Relaxed structures from a DFT study of interstitial C near the interface of SiO2 on the polar faces of 4H-SiC

They can include metastable forms and reference structures, such as a clean host or a free molecule. Learned potentials proposed many of the starting structures, and made any amorphous part.

A periodic cell (C92H8O63Si120), relaxed in r2SCAN:
283
Lattice="11.0972 0 0 -0.4268 11.089 0 -0.8096 0.6209 25.9901" pbc="T T T"
C 4.065 4.639 0.479
C 4.934 1.642 0.636
C 3.173 7.629 0.603
C 7.966 1.037 0.722
C 7.046 3.88 0.734
C 0.965 5.299 0.696
C 6.165 6.867 0.663
C 8.279 9.025 0.688
C 2.321 10.562 0.748
C 10.855 0.111 0.753
C 1.892 2.385 0.754
C 10.018 3.048 0.771
C 9.182 6.065 0.805
C 0.187 8.289 0.797
C 5.306 9.831 0.75
Si 2.74 5.852 1.124
Si 3.633 2.908 1.224
Si 5.759 5.128 1.246
Si 6.603 2.174 1.331
Si 7.851 7.32 1.339
Si 4.887 8.097 1.292
Si 1.903 8.819 1.334
Si 7.035 10.32 1.255
Si 1.464 0.663 1.369
Si 0.608 3.579 1.371
Si 8.74 4.312 1.374
Si -0.226 6.584 1.423
Si 9.985 9.498 1.366
Si 4.037 11.05 1.351
Si 9.636 1.363 1.482
C 5.753 5.113 3.129
C 2.694 5.833 3.057
C 6.6 2.148 3.219
C 3.627 2.909 3.16
C 7.872 7.319 3.228
C 4.887 8.078 3.163
C 1.909 8.81 3.23
C 7.033 10.307 3.18
C 4.035 11.043 3.231
C 1.471 0.671 3.253
C 9.604 1.383 3.32
C 0.618 3.607 3.254
C 8.738 4.35 3.251
C -0.23 6.575 3.28
C 9.999 9.52 3.251
Si 4.365 6.315 3.724
Si 6.173 0.426 3.848
Si 3.188 1.189 3.847
Si 5.322 3.396 3.837
Si 2.345 4.134 3.802
Si 7.43 5.587 3.824
Si 1.495 7.079 3.835
Si 6.574 8.563 3.814
Si 0.209 1.896 3.908
Si 8.299 2.626 3.877
Si 10.445 4.844 3.878
Si 9.571 7.803 3.877
Si 3.614 9.306 3.865
Si 0.617 10.029 3.871
Si 8.722 10.747 3.886
C 4.524 5.649 5.478
C 4.092 6.936 5.528
C 2.321 4.126 5.728
C 7.451 5.566 5.734
C 1.419 7.108 5.742
C 6.564 8.562 5.732
C 6.18 0.378 5.75
C 3.159 1.217 5.754
C 0.194 1.897 5.789
C 8.309 2.616 5.767
C 5.365 3.227 5.752
C 10.442 4.85 5.766
C 9.542 7.809 5.766
C 3.556 9.457 5.769
C 0.596 10.044 5.77
C 8.718 10.753 5.773
Si 1.473 0.678 6.399
Si 9.582 1.388 6.385
Si 6.623 2.059 6.386
Si 3.62 2.9 6.383
Si 0.622 3.619 6.384
Si 8.742 4.343 6.37
Si 5.849 4.882 6.418
Si 2.615 5.846 6.387
Si -0.269 6.589 6.376
Si 7.826 7.313 6.361
Si 4.837 8.304 6.443
Si 1.889 8.839 6.386
Si 9.994 9.531 6.396
Si 7.02 10.265 6.394
Si 4.018 11.11 6.395
C 7.853 7.332 8.239
C 1.477 0.679 8.294
C 9.58 1.393 8.264
C 6.594 2.117 8.277
C 3.614 2.897 8.289
C 0.643 3.635 8.265
C 8.733 4.356 8.255
C 5.738 5.098 8.269
C 2.766 5.861 8.264
C -0.224 6.588 8.254
C 4.882 8.103 8.304
C 1.899 8.813 8.282
C 10.005 9.539 8.285
C 7.016 10.283 8.295
C 4.034 11.049 8.3
Si 9.154 6.115 8.838
Si 7.883 0.916 8.934
Si 1.91 2.408 8.93
Si 10.04 3.107 8.862
Si 7.008 3.844 8.868
Si 4.033 4.613 8.919
Si 1.044 5.355 8.916
Si 6.16 6.84 8.887
Si 3.18 7.591 8.923
Si 0.191 8.31 8.907
Si 8.293 9.048 8.912
Si 2.33 10.539 8.924
Si -0.664 11.27 8.915
Si 4.887 1.667 8.956
Si 5.311 9.818 8.954
C 10.051 3.101 10.725
C 6.988 3.85 10.713
C 9.157 6.125 10.687
C 7.882 0.927 10.845
C 1.908 2.418 10.838
C 4.034 4.622 10.828
C 1.051 5.353 10.825
C 6.16 6.837 10.789
C 3.188 7.579 10.829
C 0.19 8.304 10.8
C 8.293 9.05 10.809
C 2.326 10.535 10.814
C -0.668 11.28 10.81
C 4.881 1.665 10.885
C 5.309 9.803 10.851
Si 8.734 4.36 11.125
Si 1.471 0.684 11.423
Si 5.769 5.1 11.403
Si -0.261 6.571 11.409
Si 7.877 7.305 11.403
Si 1.893 8.81 11.432
Si 10.011 9.55 11.411
Si 9.589 1.432 11.471
Si 6.608 2.168 11.475
Si 3.599 2.913 11.513
Si 0.604 3.63 11.468
Si 2.763 5.855 11.466
Si 4.898 8.071 11.475
Si 7.022 10.287 11.464
Si 4.019 11.012 11.499
C 8.739 4.346 12.848
C 1.475 0.687 13.281
C 5.812 5.088 13.285
C -0.287 6.543 13.313
C 7.897 7.278 13.301
C 1.875 8.806 13.307
C 10.014 9.567 13.282
C 6.619 2.183 13.407
C 0.564 3.636 13.423
C 2.78 5.869 13.372
C 4.916 8.063 13.42
C 7.02 10.287 13.35
C 4.016 10.991 13.418
C 9.584 1.461 13.45
C 3.581 2.931 13.476
Si 7.634 5.446 13.819
Si 8.355 2.887 13.907
Si 10.195 4.803 13.873
Si 4.551 6.307 13.94
Si 1.418 7.083 13.912
Si 9.593 7.824 13.867
Si 0.616 10.055 13.904
Si 6.166 0.434 13.986
Si 3.161 1.157 13.98
Si 0.226 1.884 14.01
Si 5.346 3.421 13.982
Si 6.659 8.534 13.984
Si 3.553 9.225 14.049
Si 8.729 10.786 13.952
Si 2.245 4.205 14.057
C 8.718 4.418 15.172
H 1.257 7.156 15.359
O 9.535 7.955 15.498
O 6.048 0.432 15.601
O 2.957 1.04 15.612
O 5.506 3.634 15.614
O 4.786 6.172 15.57
O 6.985 8.571 15.618
O 0.67 10.224 15.551
O 8.734 10.528 15.585
O 0.43 1.673 15.672
O 1.989 4.491 15.673
O 3.322 8.949 15.666
Si 1.531 0.557 16.241
Si 8.483 9.017 16.153
H 8.697 4.46 16.258
Si 5.179 4.923 16.541
H 10.397 1.765 17.105
Si 2.391 5.14 17.113
O 2.435 6.756 17.111
Si 3.075 8.252 17.127
Si 6.216 0.752 17.161
O 7.441 1.792 17.316
O 3.872 4.576 17.426
O 6.269 5.291 17.67
O 8.75 8.969 17.72
O 1.649 0.426 17.841
O 4.878 1.46 17.759
O 4.54 8.183 17.794
O 6.078 10.412 17.882
O 10.007 1.536 17.96
O 2.088 9.115 18.078
O 1.487 4.583 18.334
Si 8.597 2.161 18.388
O 8.715 3.783 18.518
Si 5.572 9.071 18.649
O 8.943 6.489 18.703
Si 8.384 7.993 18.953
Si 1.472 10.333 18.953
O 6.772 8.07 19.059
Si 4.549 2.221 19.157
O 2.986 2.606 19.284
Si 5.878 5.046 19.268
O 5.483 3.49 19.423
Si 8.698 5.084 19.488
O 0.053 10.021 19.648
Si 1.873 3.705 19.658
H 4.828 5.94 19.743
O 8.144 1.459 19.776
O 4.837 9.558 19.988
O 7.226 5.237 20.146
O 0.52 2.996 20.2
O 2.493 10.676 20.184
O 4.959 1.168 20.304
O 9.04 8.592 20.288
O 9.802 4.877 20.642
Si 4.048 10.77 20.684
Si 10.084 9.702 20.821
O 2.425 4.66 20.876
Si 8.658 1.175 21.277
Si -0.523 3.608 21.296
O 9.246 10.998 21.307
O 9.509 2.486 21.725
O 1.037 6.707 21.745
O -0.234 9.041 22.077
O 7.341 0.939 22.208
Si 1.642 5.26 22.171
O 4.515 10.67 22.232
O 0.404 4.226 22.496
Si 0.183 7.646 22.753
Si 5.62 11.528 23.071
O 9.949 6.808 23.191
O 2.528 5.527 23.498
O 5.221 1.576 23.835
O 1.136 7.92 24.04
O 8.82 4.46 24.084
O 4.101 3.704 24.198
O 3.934 8.184 24.243
O 6.682 8.254 24.246
O 9.78 2.038 24.307
O 5.082 5.994 24.281
O 2.387 10.121 24.315
O 8.712 10.38 24.322
O 6.165 10.657 24.303
O 0.002 11.237 24.324
O 2.62 1.588 24.359
Si 9.571 5.88 24.455
Si 3.681 5.182 24.587
Si 4.071 2.214 24.744
Si 2.442 8.566 24.747
Si 5.325 7.519 24.789
Si 7.321 9.671 24.823
Si 1.502 11.321 24.895
Si 9.637 11.629 24.878
Si 8.804 3.122 25.034
O 7.461 2.127 25.312
O -0.114 5.657 25.263
O 8.532 6.764 25.343
H 1.003 3.017 25.649
H 6.286 4.467 25.631
H 4.464 10.488 25.649
H -0.639 8.865 25.691

A periodic cell (C92H8O63Si120, charge +1, net moment 1 μB), relaxed in r2SCAN:
283
Lattice="11.0972 0 0 -0.4268 11.089 0 -0.8096 0.6209 25.9901" pbc="T T T"
C 4.047 4.622 0.452
C 4.92 1.626 0.629
C 0.929 5.281 0.633
C 3.152 7.618 0.575
C 10.84 0.103 0.744
C 7.946 1.026 0.72
C 1.875 2.371 0.737
C 7.027 3.866 0.73
C 6.146 6.856 0.653
C 8.264 9.016 0.683
C 2.308 10.55 0.735
C 9.992 3.036 0.752
C 9.158 6.054 0.783
C 0.17 8.281 0.782
C 5.291 9.816 0.75
Si 2.694 5.831 1.038
Si 3.617 2.89 1.202
Si 5.739 5.11 1.213
Si 7.022 10.311 1.247
Si 6.583 2.162 1.328
Si 0.583 3.566 1.336
Si 7.836 7.313 1.324
Si 4.863 8.085 1.264
Si 1.887 8.808 1.312
Si 4.02 11.034 1.342
Si 1.449 0.65 1.356
Si 8.724 4.302 1.358
Si -0.247 6.571 1.387
Si 9.972 9.492 1.356
Si 9.62 1.354 1.47
C 2.642 5.806 2.953
C 3.614 2.892 3.147
C 5.727 5.095 3.125
C 1.463 0.66 3.244
C 6.582 2.147 3.225
C 0.591 3.591 3.224
C 8.718 4.345 3.237
C 7.857 7.313 3.22
C 4.859 8.05 3.162
C 1.899 8.794 3.215
C 9.992 9.515 3.244
C 7.018 10.298 3.178
C 4.027 11.018 3.233
C 9.588 1.377 3.31
C -0.254 6.56 3.251
Si 4.345 6.279 3.501
Si 6.163 0.423 3.847
Si 3.18 1.17 3.841
Si 5.304 3.394 3.823
Si 2.309 4.108 3.758
Si 7.431 5.588 3.825
Si 1.461 7.061 3.793
Si 6.571 8.558 3.814
Si 0.197 1.882 3.896
Si 8.29 2.623 3.873
Si 10.43 4.833 3.862
Si 9.566 7.8 3.866
Si 3.604 9.28 3.853
Si 0.614 10.02 3.864
Si 8.717 10.742 3.881
C 3.996 6.203 5.266
C 5.333 3.412 5.747
C 2.308 4.094 5.698
C 7.534 5.59 5.731
C 1.413 7.095 5.715
C 6.627 8.599 5.732
C 6.174 0.424 5.751
C 3.194 1.186 5.752
C 0.199 1.886 5.779
C 8.306 2.628 5.763
C 10.46 4.843 5.752
C 9.574 7.823 5.757
C 3.624 9.293 5.773
C 0.634 10.034 5.765
C 8.74 10.763 5.77
C 4.94 6.493 6.127
Si 1.49 0.673 6.4
Si 9.587 1.395 6.388
Si 6.601 2.136 6.385
Si 3.623 2.91 6.384
Si 0.621 3.603 6.375
Si 8.779 4.341 6.374
Si 2.539 5.805 6.374
Si -0.264 6.586 6.368
Si 7.885 7.34 6.37
Si 1.906 8.799 6.391
Si 10.022 9.539 6.397
Si 7.045 10.315 6.404
Si 4.041 11.047 6.399
Si 5.955 5.015 6.486
Si 4.983 8.273 6.544
C 2.783 5.863 8.248
C -0.207 6.59 8.246
C 7.875 7.343 8.247
C 1.493 0.681 8.291
C 9.594 1.402 8.263
C 6.6 2.135 8.272
C 3.627 2.903 8.283
C 0.66 3.636 8.255
C 8.753 4.359 8.257
C 5.779 5.101 8.328
C 1.917 8.807 8.28
C 10.024 9.545 8.283
C 7.032 10.299 8.3
C 4.049 11.041 8.3
C 4.92 8.133 8.382
Si 9.175 6.119 8.847
Si 7.898 0.93 8.938
Si 1.925 2.411 8.933
Si 10.06 3.113 8.869
Si 7.036 3.841 8.899
Si 4.053 4.615 8.927
Si 1.059 5.356 8.92
Si 6.195 6.852 8.945
Si 3.199 7.595 8.938
Si 0.207 8.312 8.912
Si 8.313 9.061 8.922
Si 2.344 10.538 8.929
Si -0.648 11.276 8.92
Si 4.897 1.671 8.957
Si 5.334 9.844 8.997
C 10.071 3.107 10.728
C 7.012 3.85 10.733
C 9.177 6.13 10.693
C 7.898 0.936 10.847
C 1.925 2.422 10.837
C 4.053 4.627 10.832
C 1.07 5.357 10.825
C 6.187 6.844 10.825
C 3.207 7.58 10.837
C 0.208 8.307 10.801
C 8.311 9.058 10.816
C 2.344 10.537 10.815
C -0.651 11.286 10.81
C 4.897 1.669 10.884
C 5.33 9.817 10.878
Si 8.758 4.365 11.14
Si 1.488 0.688 11.428
Si 5.79 5.102 11.423
Si -0.241 6.575 11.419
Si 7.903 7.313 11.425
Si 1.909 8.813 11.44
Si 10.03 9.556 11.42
Si 9.607 1.438 11.48
Si 6.625 2.17 11.49
Si 3.616 2.917 11.52
Si 0.623 3.633 11.475
Si 2.781 5.858 11.477
Si 4.917 8.079 11.498
Si 7.044 10.297 11.482
Si 4.032 11.02 11.515
C 8.76 4.351 12.861
C 1.493 0.692 13.283
C 5.831 5.091 13.299
C -0.268 6.547 13.318
C 7.92 7.283 13.316
C 1.893 8.81 13.31
C 10.033 9.572 13.287
C 6.636 2.185 13.417
C 0.583 3.639 13.424
C 2.799 5.872 13.377
C 4.934 8.068 13.434
C 7.041 10.293 13.362
C 4.03 10.996 13.426
C 9.602 1.465 13.454
C 3.598 2.935 13.478
Si 7.654 5.45 13.835
Si 8.374 2.89 13.919
Si 10.216 4.806 13.885
Si 1.437 7.087 13.92
Si 9.615 7.829 13.879
Si 0.634 10.06 13.909
Si 6.181 0.436 13.998
Si 3.176 1.163 13.99
Si 0.243 1.888 14.016
Si 5.362 3.423 13.995
Si 4.569 6.31 13.954
Si 6.679 8.539 13.998
Si 8.749 10.79 13.965
Si 2.262 4.208 14.063
Si 3.568 9.229 14.062
C 8.739 4.419 15.184
H 1.274 7.161 15.365
O 9.56 7.963 15.509
O 6.049 0.426 15.608
O 2.969 1.048 15.619
O 5.517 3.633 15.624
O 4.798 6.171 15.581
O 7.007 8.575 15.628
O 0.687 10.23 15.553
O 8.756 10.533 15.595
O 0.444 1.677 15.675
O 2 4.492 15.674
O 3.329 8.949 15.672
Si 1.544 0.562 16.25
Si 8.505 9.022 16.166
H 8.719 4.46 16.27
Si 5.187 4.921 16.555
H 10.408 1.768 17.122
Si 2.396 5.137 17.119
O 2.439 6.753 17.114
Si 3.08 8.248 17.134
Si 6.224 0.744 17.17
O 7.449 1.787 17.309
O 3.876 4.573 17.433
O 6.275 5.287 17.684
O 8.765 8.968 17.732
O 1.656 0.426 17.848
O 4.888 1.446 17.775
O 4.546 8.177 17.796
O 6.094 10.402 17.882
O 10.01 1.524 17.969
O 2.09 9.112 18.079
O 1.487 4.571 18.33
Si 8.598 2.154 18.387
O 8.718 3.775 18.517
Si 5.581 9.064 18.649
O 8.948 6.48 18.699
Si 8.39 7.983 18.956
Si 1.473 10.328 18.956
O 6.779 8.061 19.06
Si 4.555 2.212 19.169
O 2.991 2.598 19.285
Si 5.884 5.038 19.282
O 5.49 3.481 19.432
Si 8.702 5.076 19.485
O 0.052 10.018 19.648
Si 1.873 3.692 19.653
O 8.134 1.45 19.771
H 4.833 5.932 19.758
O 4.843 9.554 19.984
O 0.522 2.978 20.197
O 7.235 5.228 20.155
O 2.492 10.664 20.19
O 4.955 1.163 20.324
O 9.046 8.575 20.295
O 9.809 4.866 20.637
Si 4.047 10.758 20.683
Si 10.081 9.696 20.817
O 2.418 4.651 20.872
Si 8.652 1.165 21.269
Si -0.525 3.591 21.286
O 9.238 10.987 21.306
O 9.504 2.474 21.719
O 1.018 6.694 21.741
O -0.236 9.04 22.079
O 7.34 0.925 22.21
Si 1.626 5.246 22.159
O 4.513 10.643 22.233
O 0.395 4.21 22.494
Si 0.158 7.634 22.738
Si 5.614 11.511 23.059
O 9.911 6.805 23.165
O 2.516 5.515 23.488
O 5.209 1.555 23.825
O 1.108 7.897 24.037
O 8.757 4.447 24.064
O 4.107 3.689 24.189
O 3.917 8.174 24.229
O 6.666 8.248 24.239
O 9.743 2.027 24.298
O 5.075 5.983 24.274
O 2.365 10.112 24.292
O 8.703 10.364 24.319
O 6.154 10.655 24.311
O -0.014 11.241 24.315
O 2.607 1.584 24.354
Si 9.52 5.866 24.414
Si 3.675 5.165 24.56
Si 4.064 2.198 24.728
Si 2.419 8.557 24.716
Si 5.31 7.512 24.769
Si 7.308 9.663 24.813
Si 1.487 11.315 24.876
Si 9.618 11.622 24.865
Si 8.764 3.112 25.014
O -0.169 5.613 25.218
O 7.422 2.121 25.312
O 8.501 6.756 25.323
H 0.991 2.999 25.631
H 6.264 4.45 25.626
H 4.454 10.469 25.647
H -0.655 8.866 25.676

A periodic cell (C92H8O63Si120, charge -1, net moment 1 μB), relaxed in r2SCAN:
283
Lattice="11.0972 0 0 -0.4268 11.089 0 -0.8096 0.6209 25.9901" pbc="T T T"
C 4.054 4.628 0.455
C 4.924 1.634 0.638
C 0.932 5.284 0.63
C 6.154 6.863 0.649
C 3.16 7.624 0.579
C 7.947 1.034 0.729
C 1.879 2.377 0.749
C 7.031 3.874 0.729
C 8.268 9.023 0.691
C 5.295 9.828 0.742
C 2.312 10.553 0.744
C 10.842 0.109 0.753
C 9.997 3.044 0.757
C 9.162 6.061 0.795
C 0.175 8.284 0.793
Si 2.692 5.833 1.054
Si 3.62 2.902 1.224
Si 5.747 5.122 1.238
Si 6.586 2.175 1.347
Si 7.836 7.316 1.342
Si 4.877 8.095 1.279
Si 1.893 8.806 1.331
Si 7.021 10.319 1.263
Si 1.455 0.657 1.372
Si 0.59 3.575 1.358
Si 8.723 4.31 1.374
Si -0.239 6.571 1.407
Si 9.977 9.494 1.372
Si 4.027 11.038 1.359
Si 9.621 1.363 1.482
C 2.623 5.801 2.926
C 5.736 5.119 3.119
C 4.883 8.063 3.145
C 6.577 2.163 3.236
C 3.618 2.899 3.156
C 0.596 3.595 3.236
C 8.721 4.35 3.246
C 7.861 7.321 3.228
C 1.906 8.794 3.223
C 7.024 10.312 3.183
C 4.03 11.017 3.241
C 1.466 0.663 3.253
C 9.589 1.383 3.317
C -0.249 6.564 3.264
C 9.995 9.518 3.253
Si 4.316 6.292 3.571
Si 3.188 1.175 3.849
Si 5.294 3.437 3.843
Si 2.328 4.13 3.786
Si 7.421 5.595 3.84
Si 1.494 7.052 3.821
Si 6.57 8.564 3.826
Si 6.163 0.435 3.854
Si 0.198 1.889 3.906
Si 8.287 2.632 3.882
Si 10.433 4.836 3.876
Si 9.567 7.798 3.877
Si 3.618 9.254 3.867
Si 0.623 10.017 3.872
Si 8.719 10.749 3.89
C 3.895 6.18 5.226
C 2.25 4.045 5.716
C 7.544 5.581 5.741
C 1.358 7.086 5.733
C 6.647 8.643 5.734
C 6.174 0.432 5.757
C 3.194 1.18 5.758
C 0.182 1.869 5.787
C 8.301 2.628 5.771
C 5.326 3.422 5.76
C 10.453 4.832 5.765
C 9.556 7.824 5.764
C 3.628 9.287 5.778
C 0.634 10.027 5.77
C 8.744 10.772 5.777
C 4.95 6.502 6.095
Si 2.56 5.79 6.295
Si 1.488 0.667 6.394
Si 9.581 1.393 6.386
Si 6.587 2.151 6.383
Si 3.606 2.92 6.373
Si 0.605 3.583 6.379
Si 8.77 4.345 6.374
Si -0.284 6.583 6.37
Si 7.863 7.343 6.356
Si 1.908 8.771 6.377
Si 10.019 9.536 6.391
Si 7.049 10.321 6.397
Si 4.04 11.031 6.392
Si 5.911 5.071 6.472
Si 4.998 8.219 6.5
C 2.777 5.854 8.227
C 7.869 7.34 8.248
C 1.491 0.676 8.294
C 9.591 1.399 8.269
C 6.598 2.132 8.28
C 3.624 2.899 8.284
C 0.65 3.627 8.266
C 8.751 4.353 8.268
C 5.791 5.089 8.343
C -0.218 6.583 8.255
C 1.916 8.8 8.279
C 10.022 9.541 8.285
C 7.033 10.301 8.304
C 4.048 11.038 8.302
C 4.924 8.136 8.374
Si 9.166 6.115 8.842
Si 7.893 0.928 8.932
Si 4.893 1.669 8.945
Si 1.924 2.409 8.923
Si 10.055 3.111 8.868
Si 7.029 3.842 8.897
Si 4.054 4.622 8.903
Si 1.067 5.354 8.898
Si 6.184 6.846 8.926
Si 3.208 7.579 8.905
Si 0.207 8.303 8.9
Si 8.307 9.055 8.911
Si 2.344 10.529 8.916
Si -0.65 11.272 8.911
Si 5.332 9.833 8.982
C 10.068 3.101 10.735
C 7.014 3.841 10.743
C 9.171 6.124 10.697
C 1.924 2.417 10.838
C 4.051 4.623 10.829
C 1.068 5.352 10.821
C 6.185 6.84 10.824
C 3.207 7.575 10.828
C 0.206 8.303 10.8
C 8.309 9.053 10.817
C 2.343 10.532 10.814
C -0.652 11.281 10.812
C 7.897 0.931 10.851
C 4.896 1.666 10.886
C 5.33 9.816 10.877
Si 8.754 4.359 11.137
Si 1.488 0.683 11.419
Si 5.787 5.097 11.409
Si -0.243 6.569 11.405
Si 7.898 7.308 11.415
Si 1.911 8.806 11.425
Si 10.028 9.55 11.41
Si 9.605 1.433 11.471
Si 6.624 2.166 11.483
Si 3.616 2.915 11.506
Si 0.623 3.631 11.464
Si 2.78 5.854 11.46
Si 4.915 8.075 11.48
Si 7.042 10.293 11.472
Si 4.033 11.017 11.503
C 8.76 4.348 12.861
C 1.492 0.687 13.283
C 5.829 5.087 13.298
C -0.268 6.543 13.316
C 7.918 7.28 13.316
C 1.893 8.806 13.306
C 10.032 9.567 13.286
C 6.635 2.18 13.421
C 0.583 3.635 13.426
C 2.797 5.868 13.374
C 4.931 8.065 13.432
C 7.04 10.288 13.363
C 4.029 10.993 13.426
C 9.601 1.46 13.457
C 3.597 2.931 13.478
Si 7.652 5.447 13.829
Si 8.373 2.887 13.914
Si 10.216 4.803 13.881
Si 4.566 6.307 13.943
Si 1.437 7.082 13.909
Si 9.614 7.824 13.872
Si 0.634 10.054 13.901
Si 6.18 0.432 13.99
Si 3.176 1.16 13.982
Si 0.241 1.884 14.009
Si 5.36 3.419 13.987
Si 6.676 8.534 13.99
Si 3.567 9.226 14.049
Si 8.748 10.786 13.958
Si 2.263 4.204 14.054
C 8.738 4.416 15.184
H 1.277 7.157 15.357
O 9.559 7.957 15.507
O 6.052 0.417 15.608
O 2.968 1.045 15.618
O 5.511 3.627 15.625
O 4.79 6.169 15.58
O 7.003 8.571 15.628
O 0.687 10.222 15.551
O 8.755 10.529 15.594
O 0.44 1.67 15.676
O 2.008 4.487 15.674
O 3.329 8.951 15.671
Si 1.543 0.556 16.239
Si 8.503 9.016 16.155
H 8.717 4.457 16.27
Si 5.185 4.919 16.545
H 10.399 1.748 17.096
Si 2.4 5.136 17.112
O 2.439 6.753 17.12
Si 3.08 8.248 17.125
Si 6.219 0.746 17.162
O 7.444 1.787 17.315
O 3.88 4.577 17.439
O 6.274 5.284 17.679
O 8.761 8.964 17.726
O 4.884 1.455 17.763
O 4.546 8.176 17.793
O 1.229 11.509 17.842
O 6.083 10.41 17.893
O 10.011 1.53 17.956
O 2.095 9.108 18.083
O 1.49 4.575 18.328
Si 8.6 2.151 18.385
O 8.715 3.772 18.523
Si 5.575 9.065 18.649
O 8.943 6.479 18.702
Si 8.388 7.985 18.952
Si 1.474 10.326 18.953
O 6.776 8.065 19.061
Si 4.551 2.213 19.161
O 2.988 2.6 19.286
Si 5.88 5.037 19.273
O 5.486 3.481 19.432
Si 8.699 5.074 19.49
O 0.054 10.014 19.648
Si 1.872 3.699 19.654
O 8.146 1.443 19.769
H 4.832 5.932 19.751
O 4.832 9.545 19.986
O 0.519 2.986 20.19
O 7.228 5.228 20.151
O 2.493 10.668 20.187
O 4.958 1.157 20.306
O 9.045 8.577 20.289
O 9.804 4.866 20.64
Si 4.048 10.758 20.687
Si 10.085 9.69 20.822
O 2.418 4.655 20.872
Si 8.654 1.161 21.274
Si -0.522 3.593 21.291
O 9.242 10.984 21.301
O 9.508 2.472 21.712
O 1.012 6.685 21.746
O -0.234 9.029 22.076
O 7.335 0.929 22.199
Si 1.634 5.246 22.173
O 4.519 10.652 22.23
O 0.403 4.202 22.492
Si 0.16 7.626 22.756
Si 5.616 11.521 23.072
O 9.905 6.805 23.168
O 2.526 5.51 23.49
O 5.204 1.566 23.818
O 1.119 7.897 24.035
O 8.759 4.445 24.057
O 4.109 3.693 24.186
O 3.92 8.183 24.223
O 6.663 8.263 24.232
O 9.738 2.03 24.299
O 5.074 5.995 24.26
O 2.353 10.114 24.287
O 8.706 10.372 24.322
O 6.166 10.664 24.307
O -0.012 11.256 24.319
O 2.616 1.583 24.357
Si 9.51 5.868 24.427
Si 3.684 5.169 24.582
Si 4.067 2.207 24.748
Si 2.426 8.564 24.735
Si 5.311 7.519 24.78
Si 7.313 9.667 24.83
Si 1.489 11.32 24.894
Si 9.621 11.63 24.883
Si 8.766 3.118 25.029
O -0.177 5.62 25.212
O 7.423 2.128 25.314
O 8.485 6.752 25.327
H 0.994 3.006 25.643
H 6.273 4.449 25.627
H 4.457 10.498 25.641
H -0.651 8.867 25.687
